Relaxed crystal structures

Al9As8N (P1), relaxed in r2SCAN:
{"group": "P1", "cell": {"a": 8.715, "b": 9.555, "c": 15.146, "alpha": 102.19, "beta": 93.06, "gamma": 111.48}, "sites": [["Al", "1a", 0, 0, 0], ["Al", "1a", -0.002, 0.662, 0.89], ["Al", "1a", 0.0894, 0.2896, 0.7414], ["Al", "1a", 0.1205, 0.9062, 0.5836], ["Al", "1a", 0.1652, 0.5399, 0.4284], ["Al", "1a", 0.1888, 0.1691, 0.2794], ["Al", "1a", 0.225, 0.8069, 0.1313], ["Al", "1a", 0.253, 0.0215, 0.8524], ["Al", "1a", 0.2977, 0.4359, 1.0038], ["Al", "1a", 0.3442, 0.6819, 0.7006], ["Al", "1a", 0.3842, 0.3121, 0.5488], ["Al", "1a", 0.4175, 0.9393, 0.3915], ["Al", "1a", 0.4664, 0.5599, 0.2145], ["Al", "1a", 0.4853, 0.2511, 0.0944], ["Al", "1a", 0.5213, 0.8487, 0.9531], ["Al", "1a", 0.594, 0.4627, 0.8257], ["Al", "1a", 0.6024, 0.0888, 0.6652], ["Al", "1a", 0.6376, 0.7225, 0.5085], ["Al", "1a", 0.6753, 0.3539, 0.3564], ["Al", "1a", 0.708, 0.9857, 0.2019], ["Al", "1a", 0.7116, 0.5749, 0.0435], ["Al", "1a", 0.7913, 0.2962, 0.9154], ["Al", "1a", 0.8545, 0.875, 0.7901], ["Al", "1a", 0.8655, 0.5022, 0.6204], ["Al", "1a", 0.8986, 0.132, 0.4731], ["Al", "1a", 0.9279, 0.7575, 0.3144], ["Al", "1a", 0.9718, 0.3891, 0.1695], ["As", "1a", 0.009, 0.2709, 0.0183], ["As", "1a", 0.074, 0.5397, 0.7447], ["As", "1a", 0.1209, 0.1625, 0.589], ["As", "1a", 0.1522, 0.7886, 0.4297], ["As", "1a", 0.208, 0.4256, 0.2755], ["As", "1a", 0.2257, 0.061, 0.1248], ["As", "1a", 0.2531, 0.6757, 0.9838], ["As", "1a", 0.3121, 0.2988, 0.8515], ["As", "1a", 0.3333, 0.9317, 0.7033], ["As", "1a", 0.3768, 0.5625, 0.5476], ["As", "1a", 0.4132, 0.1921, 0.3936], ["As", "1a", 0.4488, 0.8161, 0.2378], ["As", "1a", 0.5244, 0.1065, 0.9509], ["As", "1a", 0.5758, 0.7095, 0.8121], ["As", "1a", 0.609, 0.3449, 0.6664], ["As", "1a", 0.6342, 0.9738, 0.511], ["As", "1a", 0.6649, 0.6013, 0.3513], ["As", "1a", 0.7009, 0.2394, 0.2025], ["As", "1a", 0.744, 0.8465, 0.0541], ["As", "1a", 0.8301, 0.124, 0.7794], ["As", "1a", 0.8609, 0.7564, 0.6276], ["As", "1a", 0.9012, 0.3839, 0.4684], ["As", "1a", 0.9272, 0.0134, 0.3193], ["As", "1a", 0.9532, 0.6342, 0.1603], ["N", "1a", 0.0306, 0.8867, 0.8824], ["N", "1a", 0.4931, 0.4596, 0.0898], ["N", "1a", 0.7776, 0.501, 0.92]]}

AlAs (F-43m), relaxed in LDA:
{"group": "F-43m", "cell": {"a": 5.629}, "sites": [["Al", "4a", 0, 0, 0], ["As", "4c", 0.25, 0.25, 0.25]]}

Ga9Sb8N (P1), relaxed in r2SCAN:
{"group": "P1", "cell": {"a": 9.405, "b": 10.333, "c": 16.376, "alpha": 102.86, "beta": 93.51, "gamma": 110.29}, "sites": [["Ga", "1a", 0, 0, 0], ["Ga", "1a", 0.0811, 0.7324, 0.8789], ["Ga", "1a", 0.0787, 0.2973, 0.749], ["Ga", "1a", 0.1193, 0.911, 0.5872], ["Ga", "1a", 0.1608, 0.5435, 0.4337], ["Ga", "1a", 0.1782, 0.1676, 0.286], ["Ga", "1a", 0.2125, 0.8075, 0.1361], ["Ga", "1a", 0.2514, 0.0367, 0.8539], ["Ga", "1a", 0.2926, 0.4262, 1.0119], ["Ga", "1a", 0.3629, 0.6908, 0.7031], ["Ga", "1a", 0.3851, 0.3151, 0.5564], ["Ga", "1a", 0.4139, 0.9375, 0.3933], ["Ga", "1a", 0.4561, 0.5519, 0.2136], ["Ga", "1a", 0.4754, 0.2565, 0.1002], ["Ga", "1a", 0.5201, 0.8506, 0.9622], ["Ga", "1a", 0.5931, 0.4625, 0.8408], ["Ga", "1a", 0.5998, 0.0939, 0.6687], ["Ga", "1a", 0.6358, 0.726, 0.51], ["Ga", "1a", 0.6675, 0.3519, 0.3606], ["Ga", "1a", 0.7012, 0.9822, 0.2024], ["Ga", "1a", 0.6863, 0.554, 0.0471], ["Ga", "1a", 0.7637, 0.2933, 0.9254], ["Ga", "1a", 0.8622, 0.8874, 0.7979], ["Ga", "1a", 0.8608, 0.5097, 0.6223], ["Ga", "1a", 0.8958, 0.1346, 0.479], ["Ga", "1a", 0.9221, 0.7554, 0.3164], ["Ga", "1a", 0.9654, 0.3855, 0.1766], ["Sb", "1a", -0.0017, 0.2699, 0.023], ["Sb", "1a", 0.087, 0.5507, 0.7383], ["Sb", "1a", 0.1207, 0.17, 0.5963], ["Sb", "1a", 0.1501, 0.7924, 0.4326], ["Sb", "1a", 0.2035, 0.4245, 0.2813], ["Sb", "1a", 0.2201, 0.0634, 0.1308], ["Sb", "1a", 0.2575, 0.679, 0.9913], ["Sb", "1a", 0.3044, 0.3059, 0.8542], ["Sb", "1a", 0.3349, 0.9362, 0.7059], ["Sb", "1a", 0.3806, 0.565, 0.5489], ["Sb", "1a", 0.4088, 0.1917, 0.3985], ["Sb", "1a", 0.443, 0.8128, 0.2381], ["Sb", "1a", 0.5086, 0.0988, 0.9575], ["Sb", "1a", 0.5853, 0.7159, 0.822], ["Sb", "1a", 0.6146, 0.3547, 0.6761], ["Sb", "1a", 0.6319, 0.9776, 0.5143], ["Sb", "1a", 0.6618, 0.6, 0.3525], ["Sb", "1a", 0.6945, 0.2388, 0.2062], ["Sb", "1a", 0.7453, 0.8384, 0.0562], ["Sb", "1a", 0.8234, 0.134, 0.7871], ["Sb", "1a", 0.8616, 0.7656, 0.6316], ["Sb", "1a", 0.8978, 0.3855, 0.4716], ["Sb", "1a", 0.9189, 0.012, 0.3239], ["Sb", "1a", 0.944, 0.6276, 0.1624], ["N", "1a", 0.0448, 0.9101, 0.8833], ["N", "1a", 0.4781, 0.4532, 0.0957], ["N", "1a", 0.7185, 0.4627, 0.9371]]}

In9As8N (P1), relaxed in r2SCAN:
{"group": "P1", "cell": {"a": 9.444, "b": 10.346, "c": 16.387, "alpha": 102.18, "beta": 93.14, "gamma": 111.5}, "sites": [["In", "1a", 0, 0, 0], ["In", "1a", 0.0037, 0.6553, 0.8843], ["In", "1a", 0.0912, 0.2855, 0.7358], ["In", "1a", 0.1213, 0.9013, 0.5783], ["In", "1a", 0.1661, 0.5359, 0.4245], ["In", "1a", 0.1893, 0.164, 0.2761], ["In", "1a", 0.227, 0.8024, 0.1274], ["In", "1a", 0.2591, 0.0198, 0.8455], ["In", "1a", 0.2926, 0.4312, 0.9965], ["In", "1a", 0.3459, 0.6779, 0.6951], ["In", "1a", 0.3848, 0.3069, 0.5435], ["In", "1a", 0.4189, 0.9357, 0.3876], ["In", "1a", 0.4662, 0.5587, 0.2152], ["In", "1a", 0.486, 0.2382, 0.0905], ["In", "1a", 0.5214, 0.8454, 0.9489], ["In", "1a", 0.5877, 0.457, 0.8167], ["In", "1a", 0.6034, 0.0852, 0.6597], ["In", "1a", 0.6386, 0.718, 0.504], ["In", "1a", 0.6763, 0.3493, 0.3526], ["In", "1a", 0.7095, 0.982, 0.1984], ["In", "1a", 0.7173, 0.5762, 0.0422], ["In", "1a", 0.7926, 0.2844, 0.9104], ["In", "1a", 0.8481, 0.8694, 0.7812], ["In", "1a", 0.8676, 0.4971, 0.615], ["In", "1a", 0.9003, 0.1269, 0.4687], ["In", "1a", 0.9295, 0.7526, 0.3102], ["In", "1a", 0.9737, 0.3853, 0.1662], ["As", "1a", 0.0096, 0.2668, 0.0149], ["As", "1a", 0.0772, 0.535, 0.7385], ["As", "1a", 0.1219, 0.1573, 0.584], ["As", "1a", 0.1536, 0.7843, 0.4253], ["As", "1a", 0.2079, 0.4205, 0.2728], ["As", "1a", 0.2262, 0.055, 0.1223], ["As", "1a", 0.2556, 0.6717, 0.9796], ["As", "1a", 0.3118, 0.2937, 0.8456], ["As", "1a", 0.3355, 0.9274, 0.6967], ["As", "1a", 0.378, 0.5577, 0.5427], ["As", "1a", 0.414, 0.1879, 0.3894], ["As", "1a", 0.4502, 0.8138, 0.2348], ["As", "1a", 0.5251, 0.1007, 0.9451], ["As", "1a", 0.574, 0.7059, 0.8076], ["As", "1a", 0.6099, 0.3404, 0.6597], ["As", "1a", 0.636, 0.9697, 0.5063], ["As", "1a", 0.6672, 0.5973, 0.3484], ["As", "1a", 0.7038, 0.235, 0.1993], ["As", "1a", 0.7439, 0.8445, 0.0505], ["As", "1a", 0.8312, 0.1197, 0.7729], ["As", "1a", 0.8616, 0.7504, 0.6214], ["As", "1a", 0.9026, 0.3785, 0.4638], ["As", "1a", 0.928, 0.0077, 0.3153], ["As", "1a", 0.9575, 0.6307, 0.1573], ["N", "1a", 0.0327, 0.8822, 0.877], ["N", "1a", 0.4938, 0.4553, 0.0865], ["N", "1a", 0.781, 0.4972, 0.9149]]}

InAs (F-43m), relaxed in r2SCAN:
{"group": "F-43m", "cell": {"a": 6.109}, "sites": [["In", "4a", 0, 0, 0], ["As", "4c", 0.25, 0.25, 0.25]]}

Al9Sb8N (P1), relaxed in r2SCAN:
{"group": "P1", "cell": {"a": 9.404, "b": 10.368, "c": 16.433, "alpha": 102.98, "beta": 93.41, "gamma": 110.01}, "sites": [["Al", "1a", 0, 0, 0], ["Al", "1a", 0.0869, 0.7437, 0.8826], ["Al", "1a", 0.0744, 0.2986, 0.7536], ["Al", "1a", 0.1177, 0.9132, 0.5913], ["Al", "1a", 0.1607, 0.5451, 0.4366], ["Al", "1a", 0.1769, 0.1703, 0.2886], ["Al", "1a", 0.2085, 0.8092, 0.1389], ["Al", "1a", 0.2457, 0.0396, 0.8592], ["Al", "1a", 0.294, 0.4301, 1.0176], ["Al", "1a", 0.3626, 0.6924, 0.708], ["Al", "1a", 0.3847, 0.3167, 0.5611], ["Al", "1a", 0.4124, 0.9383, 0.3958], ["Al", "1a", 0.4563, 0.5515, 0.2131], ["Al", "1a", 0.4721, 0.2627, 0.1031], ["Al", "1a", 0.5209, 0.8506, 0.9656], ["Al", "1a", 0.5917, 0.4613, 0.8486], ["Al", "1a", 0.598, 0.0949, 0.6734], ["Al", "1a", 0.6349, 0.7276, 0.5135], ["Al", "1a", 0.6656, 0.3541, 0.3635], ["Al", "1a", 0.6993, 0.983, 0.2037], ["Al", "1a", 0.676, 0.5471, 0.0486], ["Al", "1a", 0.7565, 0.2955, 0.931], ["Al", "1a", 0.8671, 0.8906, 0.804], ["Al", "1a", 0.8588, 0.5123, 0.6273], ["Al", "1a", 0.8938, 0.137, 0.4822], ["Al", "1a", 0.9199, 0.7572, 0.3189], ["Al", "1a", 0.9632, 0.3871, 0.1791], ["Sb", "1a", -0.0026, 0.2704, 0.0252], ["Sb", "1a", 0.0852, 0.5547, 0.7446], ["Sb", "1a", 0.1186, 0.1729, 0.6008], ["Sb", "1a", 0.148, 0.7942, 0.4359], ["Sb", "1a", 0.2051, 0.4283, 0.2833], ["Sb", "1a", 0.2176, 0.0664, 0.1323], ["Sb", "1a", 0.2542, 0.6802, 0.9937], ["Sb", "1a", 0.3016, 0.309, 0.8591], ["Sb", "1a", 0.3324, 0.9381, 0.7116], ["Sb", "1a", 0.3797, 0.5665, 0.553], ["Sb", "1a", 0.4068, 0.1932, 0.4021], ["Sb", "1a", 0.441, 0.8121, 0.2395], ["Sb", "1a", 0.5045, 0.0985, 0.9618], ["Sb", "1a", 0.5892, 0.7154, 0.8254], ["Sb", "1a", 0.6136, 0.3567, 0.6824], ["Sb", "1a", 0.6301, 0.9796, 0.5181], ["Sb", "1a", 0.658, 0.602, 0.3544], ["Sb", "1a", 0.6901, 0.2398, 0.2079], ["Sb", "1a", 0.7481, 0.8366, 0.0589], ["Sb", "1a", 0.8204, 0.1338, 0.7929], ["Sb", "1a", 0.8599, 0.7693, 0.637], ["Sb", "1a", 0.897, 0.3892, 0.4754], ["Sb", "1a", 0.9165, 0.0146, 0.3264], ["Sb", "1a", 0.9379, 0.6279, 0.1635], ["N", "1a", 0.0465, 0.9143, 0.8867], ["N", "1a", 0.4753, 0.4541, 0.0979], ["N", "1a", 0.7018, 0.4534, 0.9431]]}

In9Sb8N (P1), relaxed in r2SCAN:
{"group": "P1", "cell": {"a": 10.058, "b": 11.018, "c": 17.473, "alpha": 102.22, "beta": 93.03, "gamma": 111.52}, "sites": [["In", "1a", 0, 0, 0], ["In", "1a", 0.9936, 0.6645, 0.8942], ["In", "1a", 0.0964, 0.2959, 0.7464], ["In", "1a", 0.1248, 0.9074, 0.5858], ["In", "1a", 0.1722, 0.5435, 0.4296], ["In", "1a", 0.1896, 0.1701, 0.2818], ["In", "1a", 0.2284, 0.8122, 0.1323], ["In", "1a", 0.2445, 0.0138, 0.8558], ["In", "1a", 0.3056, 0.4388, 0.0066], ["In", "1a", 0.35, 0.6834, 0.704], ["In", "1a", 0.39, 0.3116, 0.5513], ["In", "1a", 0.4221, 0.9392, 0.3928], ["In", "1a", 0.4732, 0.5601, 0.2111], ["In", "1a", 0.488, 0.2577, 0.0946], ["In", "1a", 0.5216, 0.8572, 0.9569], ["In", "1a", 0.6, 0.4644, 0.8301], ["In", "1a", 0.6074, 0.092, 0.6705], ["In", "1a", 0.6413, 0.7247, 0.5113], ["In", "1a", 0.6783, 0.3563, 0.3582], ["In", "1a", 0.7104, 0.99, 0.2034], ["In", "1a", 0.7115, 0.5736, 0.0443], ["In", "1a", 0.7987, 0.3083, 0.9183], ["In", "1a", 0.8589, 0.8759, 0.7951], ["In", "1a", 0.8731, 0.5044, 0.6208], ["In", "1a", 0.9031, 0.1334, 0.4771], ["In", "1a", 0.9294, 0.7571, 0.3144], ["In", "1a", 0.9772, 0.3905, 0.1723], ["Sb", "1a", 0.0136, 0.2739, 0.0197], ["Sb", "1a", 0.0775, 0.5448, 0.7482], ["Sb", "1a", 0.1254, 0.1654, 0.5934], ["Sb", "1a", 0.1543, 0.7912, 0.4311], ["Sb", "1a", 0.2161, 0.4292, 0.2769], ["Sb", "1a", 0.2281, 0.0663, 0.1261], ["Sb", "1a", 0.2545, 0.676, 0.9847], ["Sb", "1a", 0.3168, 0.2958, 0.8541], ["Sb", "1a", 0.336, 0.9335, 0.7069], ["Sb", "1a", 0.3799, 0.5625, 0.5502], ["Sb", "1a", 0.4157, 0.1925, 0.3951], ["Sb", "1a", 0.4508, 0.8166, 0.2384], ["Sb", "1a", 0.5254, 0.1129, 0.9498], ["Sb", "1a", 0.5785, 0.7118, 0.8178], ["Sb", "1a", 0.6166, 0.3492, 0.6695], ["Sb", "1a", 0.6364, 0.977, 0.5149], ["Sb", "1a", 0.6652, 0.6034, 0.3528], ["Sb", "1a", 0.7029, 0.2437, 0.2033], ["Sb", "1a", 0.744, 0.8472, 0.0554], ["Sb", "1a", 0.8363, 0.1276, 0.7844], ["Sb", "1a", 0.8644, 0.7589, 0.631], ["Sb", "1a", 0.9064, 0.3852, 0.4687], ["Sb", "1a", 0.9275, 0.0143, 0.3219], ["Sb", "1a", 0.9572, 0.6349, 0.1605], ["N", "1a", 0.0299, 0.8842, 0.8855], ["N", "1a", 0.4986, 0.4628, 0.0898], ["N", "1a", 0.7815, 0.5068, 0.9235]]}
